Relaxed crystal structures

ZnS (R3m), relaxed in r2SCAN+rVV10:
{"group": "R3m", "cell": {"a": 3.794, "c": 46.568}, "sites": [["Zn", "3a", 0, 0, 0], ["Zn", "3a", 0, 0, 0.1334], ["Zn", "3a", 0, 0, 0.4], ["Zn", "3a", 0, 0, 0.6], ["Zn", "3a", 0, 0, 0.8666], ["S", "3a", 0, 0, 0.0499], ["S", "3a", 0, 0, 0.1833], ["S", "3a", 0, 0, 0.45], ["S", "3a", 0, 0, 0.65], ["S", "3a", 0, 0, 0.9165]]}

ZnGa4P4S (R3m), relaxed in r2SCAN+rVV10:
{"group": "R3m", "cell": {"a": 3.836, "c": 47.035}, "sites": [["Zn", "3a", 0, 0, 0], ["Ga", "3a", 0, 0, 0.401], ["Ga", "3a", 0, 0, 0.8008], ["Ga", "3a", 0, 0, 0.201], ["Ga", "3a", 0, 0, 0.6011], ["S", "3a", 0, 0, 0.3519], ["P", "3a", 0, 0, 0.7504], ["P", "3a", 0, 0, 0.1506], ["P", "3a", 0, 0, 0.5507], ["P", "3a", 0, 0, 0.9509]]}

ZnGa3HfN5 (R3m), relaxed in r2SCAN+rVV10:
{"group": "R3m", "cell": {"a": 3.204, "c": 39.081}, "sites": [["Zn", "3a", 0, 0, 0], ["Hf", "3a", 0, 0, 0.7277], ["Ga", "3a", 0, 0, 0.1368], ["Ga", "3a", 0, 0, 0.8692], ["Ga", "3a", 0, 0, 0.2684], ["N", "3a", 0, 0, 0.3605], ["N", "3a", 0, 0, 0.0871], ["N", "3a", 0, 0, 0.819], ["N", "3a", 0, 0, 0.2182], ["N", "3a", 0, 0, 0.9506]]}

ZnInGa3ON4 (R3m), relaxed in r2SCAN+rVV10:
{"group": "R3m", "cell": {"a": 3.254, "c": 39.968}, "sites": [["Zn", "3a", 0, 0, 0], ["In", "3a", 0, 0, 0.7393], ["Ga", "3a", 0, 0, 0.4758], ["Ga", "3a", 0, 0, 0.873], ["Ga", "3a", 0, 0, 0.6035], ["O", "3a", 0, 0, 0.6866], ["N", "3a", 0, 0, 0.4272], ["N", "3a", 0, 0, 0.8237], ["N", "3a", 0, 0, 0.5542], ["N", "3a", 0, 0, 0.9513]]}

ZnIn4ON4 (R3m), relaxed in r2SCAN+rVV10:
{"group": "R3m", "cell": {"a": 3.502, "c": 41.905}, "sites": [["Zn", "3a", 0, 0, 0], ["In", "3a", 0, 0, 0.7328], ["In", "3a", 0, 0, 0.4676], ["In", "3a", 0, 0, 0.8694], ["In", "3a", 0, 0, 0.6045], ["O", "3a", 0, 0, 0.6823], ["N", "3a", 0, 0, 0.4155], ["N", "3a", 0, 0, 0.8173], ["N", "3a", 0, 0, 0.5523], ["N", "3a", 0, 0, 0.9537]]}

ZnBe4Se5 (R3m), relaxed in r2SCAN+rVV10:
{"group": "R3m", "cell": {"a": 3.708, "c": 45.628}, "sites": [["Zn", "3a", 0, 0, 0], ["Be", "3a", 0, 0, 0.4039], ["Be", "3a", 0, 0, 0.8018], ["Be", "3a", 0, 0, 0.1998], ["Be", "3a", 0, 0, 0.5979], ["Se", "3a", 0, 0, 0.3554], ["Se", "3a", 0, 0, 0.753], ["Se", "3a", 0, 0, 0.151], ["Se", "3a", 0, 0, 0.549], ["Se", "3a", 0, 0, 0.9469]]}

ZnGa4P4S (R3m), relaxed in r2SCAN+rVV10:
{"group": "R3m", "cell": {"a": 3.836, "c": 94.073}, "sites": [["Zn", "3a", 0, 0, 0], ["Zn", "3a", 0, 0, 0.6999], ["S", "3a", 0, 0, 0.676], ["S", "3a", 0, 0, 0.3756], ["Ga", "3a", 0, 0, 0.4001], ["Ga", "3a", 0, 0, 0.1001], ["Ga", "3a", 0, 0, 0.8002], ["Ga", "3a", 0, 0, 0.5002], ["Ga", "3a", 0, 0, 0.2003], ["Ga", "3a", 0, 0, 0.9004], ["Ga", "3a", 0, 0, 0.6005], ["Ga", "3a", 0, 0, 0.3006], ["P", "3a", 0, 0, 0.0748], ["P", "3a", 0, 0, 0.775], ["P", "3a", 0, 0, 0.475], ["P", "3a", 0, 0, 0.1751], ["P", "3a", 0, 0, 0.8752], ["P", "3a", 0, 0, 0.5753], ["P", "3a", 0, 0, 0.2754], ["P", "3a", 0, 0, 0.9755]]}

ZnGa4P4S (Imm2), relaxed in r2SCAN+rVV10:
{"group": "Imm2", "cell": {"a": 3.836, "b": 19.201, "c": 5.424}, "sites": [["Zn", "2a", 0, 0, 0], ["Ga", "4d", 0, 0.2005, -0.0066], ["Ga", "4d", 0, 0.3978, 0.0086], ["S", "2b", 0, 0.5, 0.7629], ["P", "4d", 0, 0.3011, 0.7443], ["P", "4d", 0, 0.0992, 0.7534]]}
